Relaxed structures: GaSb/Al0.8125Ga0.1875Sb on GaAs0.25Sb0.75(001)

Each layer is strained to the substrate's lattice, and an alloy is one quasirandom cell.

Bulk Al0.8125Ga0.1875Sb, strained in its (001) plane (Al0.8125Ga0.1875Sb), relaxed in r2SCAN+rVV10:
{"group": "C2", "cell": {"a": 11.99, "b": 11.99, "c": 12.618, "beta": 90.0}, "sites": [["Al", "2a", 0, 0.2506, 0], ["Al", "2b", 0, 0.2506, 0.5], ["Al", "2b", 0, 0.7494, 0.5], ["Al", "4c", 0.0001, 0.9997, 0.7504], ["Al", "4c", 0.2494, 0.5, 0.5], ["Al", "4c", 0.2494, 0.4999, 0.0003], ["Al", "4c", 0.2497, 0.7499, 0.2494], ["Al", "4c", 0.2497, 0.7501, 0.75], ["Ga", "2a", 0, 0.7493, 0], ["Ga", "4c", 0, 0.5003, 0.7504], ["Sb", "4c", 0.1243, 0.625, 0.875], ["Sb", "4c", 0.1246, 0.3754, 0.1257], ["Sb", "4c", 0.1246, 0.6246, 0.3742], ["Sb", "4c", 0.1247, 0.8745, 0.1239], ["Sb", "4c", 0.1247, 0.3755, 0.6261], ["Sb", "4c", 0.1251, 0.8749, 0.6247], ["Sb", "4c", 0.1251, 0.1251, 0.8753], ["Sb", "4c", 0.1252, 0.125, 0.375]]}

A superlattice of the two layers (19 Al, 29 Ga and 48 Sb atoms), relaxed in r2SCAN:
96
Lattice="8.4782 0 0 0 8.4782 0 0 0 37.5538" pbc="T T T"
Ga 4.242 4.242 0.766
Ga 8.476 4.242 0.764
Ga 4.242 8.475 0.765
Ga 8.475 8.476 0.761
Sb 6.36 0 2.319
Sb 2.119 4.242 2.316
Sb 6.359 4.24 2.321
Sb 2.118 8.475 2.314
Ga 2.119 2.119 3.869
Ga 6.359 2.119 3.873
Ga 2.119 6.359 3.873
Ga 6.359 6.359 3.874
Sb 0.001 2.119 5.426
Sb 4.239 2.119 5.425
Sb 0 6.359 5.428
Sb 4.239 6.359 5.427
Ga 0 0 6.981
Ga 4.239 0 6.98
Ga 0 4.239 6.98
Ga 4.239 4.239 6.98
Sb 2.12 0 8.534
Sb 6.359 0 8.534
Sb 2.12 4.239 8.534
Sb 6.359 4.239 8.534
Ga 2.119 2.119 10.087
Ga 6.359 2.119 10.087
Ga 2.119 6.359 10.087
Ga 6.359 6.359 10.087
Sb 0 2.119 11.642
Sb 4.239 2.12 11.641
Sb 0 6.359 11.642
Sb 4.239 6.359 11.641
Ga 0 0 13.197
Ga 4.239 0 13.195
Ga 0 4.239 13.195
Ga 4.239 4.239 13.195
Sb 2.122 0.001 14.75
Sb 6.356 0 14.748
Sb 2.119 4.238 14.746
Sb 6.359 4.239 14.745
Ga 2.122 2.122 16.303
Ga 6.356 2.122 16.299
Ga 2.122 6.356 16.298
Ga 6.356 6.356 16.297
Sb 0 6.36 17.85
Sb 4.242 2.125 17.863
Sb 8.475 2.118 17.855
Sb 4.24 6.353 17.858
Ga 4.243 4.242 19.425
Al 8.476 4.242 19.423
Al 4.242 8.475 19.433
Al 8.475 8.475 19.432
Sb 2.122 0.001 21.006
Sb 2.126 4.238 20.99
Sb 6.353 4.244 21
Sb 6.356 8.472 21.016
Al 2.125 2.125 22.577
Al 6.353 2.124 22.582
Al 2.124 6.353 22.573
Ga 6.352 6.351 22.578
Sb 0.001 2.121 24.149
Sb 8.472 6.357 24.14
Sb 4.238 2.126 24.164
Sb 4.244 6.354 24.154
Ga 4.242 4.243 25.727
Al 8.476 4.241 25.721
Al 4.242 8.477 25.731
Al 8.476 8.476 25.726
Sb 6.358 0 27.31
Sb 2.125 4.241 27.293
Sb 6.354 4.239 27.297
Sb 2.121 8.476 27.306
Al 2.125 2.125 28.882
Al 6.354 2.125 28.883
Al 2.125 6.354 28.881
Al 6.354 6.354 28.882
Sb 4.241 2.125 30.471
Sb 8.476 2.121 30.457
Sb 0 6.357 30.454
Sb 4.239 6.353 30.468
Ga 4.243 4.242 32.04
Al 8.477 4.242 32.034
Al 4.241 8.476 32.043
Al 8.476 8.476 32.037
Sb 2.119 0.001 33.613
Sb 2.125 4.238 33.603
Sb 6.354 4.244 33.613
Sb 6.359 8.472 33.623
Al 2.122 2.122 35.188
Al 6.355 2.121 35.192
Al 2.122 6.356 35.184
Ga 6.355 6.354 35.189
Sb 0 2.123 36.762
Sb 4.238 2.12 36.768
Sb 4.244 6.358 36.758
Sb 8.472 6.356 36.752
